Relaxed structures: MoSe2 on PbI2

In the stack, the two sheets are strained by up to about 3% to share a cell.

The stack (I14Mo13Pb7Se26), relaxed in r2SCAN+rVV10:
60
Lattice="12.002 0 0 -6.001 10.394 0 0 0 24.7553" pbc="T T F"
I 5.144 0.988 6.987
I 0.855 2.474 6.988
I 8.574 3.959 6.988
I 4.286 5.446 6.987
I 0 6.929 6.988
I -4.287 8.415 6.988
I 3.43 9.899 6.989
Pb 0 0.001 8.883
Pb 7.714 1.484 8.883
Pb 3.43 2.97 8.883
Pb -0.859 4.454 8.885
Pb 6.858 5.94 8.884
Pb 2.574 7.422 8.884
Pb -1.713 8.911 8.884
I 2.576 0.503 10.778
I 10.285 1.981 10.787
I 5.996 3.462 10.767
I 1.723 4.947 10.779
I -2.574 6.432 10.787
I 5.145 7.913 10.785
I 0.853 9.408 10.784
Se 5.386 0.439 14.438
Se 8.616 1.236 14.44
Se -0.146 2.036 14.443
Se 3.081 2.836 14.437
Se -2.46 4.432 14.44
Se 4.003 6.031 14.437
Se 7.234 6.832 14.438
Se -1.533 7.636 14.443
Se 1.698 8.428 14.446
Se 4.926 9.238 14.446
Se 6.313 3.636 14.459
Se 0.765 5.235 14.451
Se -3.847 10.025 14.452
Mo 0.31 0.171 16.1
Mo 3.541 0.97 16.094
Mo 6.772 1.767 16.098
Mo 10.004 2.568 16.093
Mo 1.234 3.368 16.096
Mo 4.463 4.168 16.096
Mo 7.698 4.969 16.098
Mo -1.077 5.768 16.097
Mo 2.158 6.565 16.097
Mo 5.388 7.366 16.092
Mo -3.383 8.162 16.097
Mo -0.151 8.967 16.094
Mo 3.079 9.765 16.096
Se 5.386 0.436 17.747
Se 8.619 1.237 17.747
Se -0.152 2.037 17.748
Se 3.08 2.835 17.747
Se -2.459 4.433 17.748
Se 0.771 5.234 17.749
Se 4.004 6.033 17.746
Se 7.233 6.833 17.748
Se -1.536 7.634 17.748
Se 1.695 8.432 17.747
Se 4.926 9.231 17.747
Se -3.843 10.03 17.749
Se 6.31 3.635 17.75
